Relaxed crystal structures

TaV2N3 (P-6m2), relaxed in r2SCAN:
{"group": "P-6m2", "cell": {"a": 2.815, "c": 8.153}, "sites": [["Ta", "1a", 0, 0, 0], ["V", "2g", 0, 0, 0.3401], ["N", "2h", "1/3", "2/3", 0.1797], ["N", "1d", "1/3", "2/3", 0.5]]}

V2CoB2 (P4/mbm), relaxed in r2SCAN:
{"group": "P4/mbm", "cell": {"a": 5.524, "c": 3.048}, "sites": [["V", "4h", 0.1779, 0.6779, 0.5], ["Co", "2a", 0, 0, 0], ["B", "4g", 0.3872, 0.8872, 0]]}

VN (I41md), relaxed in r2SCAN:
{"group": "I4_1md", "cell": {"a": 2.672, "c": 9.495}, "sites": [["V", "4a", 0, 0, 0], ["N", "4a", 0, 0, 0.4177]]}

TaN (I41md), no spin, relaxed in r2SCAN:
{"group": "I4_1md", "cell": {"a": 2.901, "c": 10.239}, "sites": [["Ta", "4a", 0, 0, 0], ["N", "4a", 0, 0, 0.4185]]}
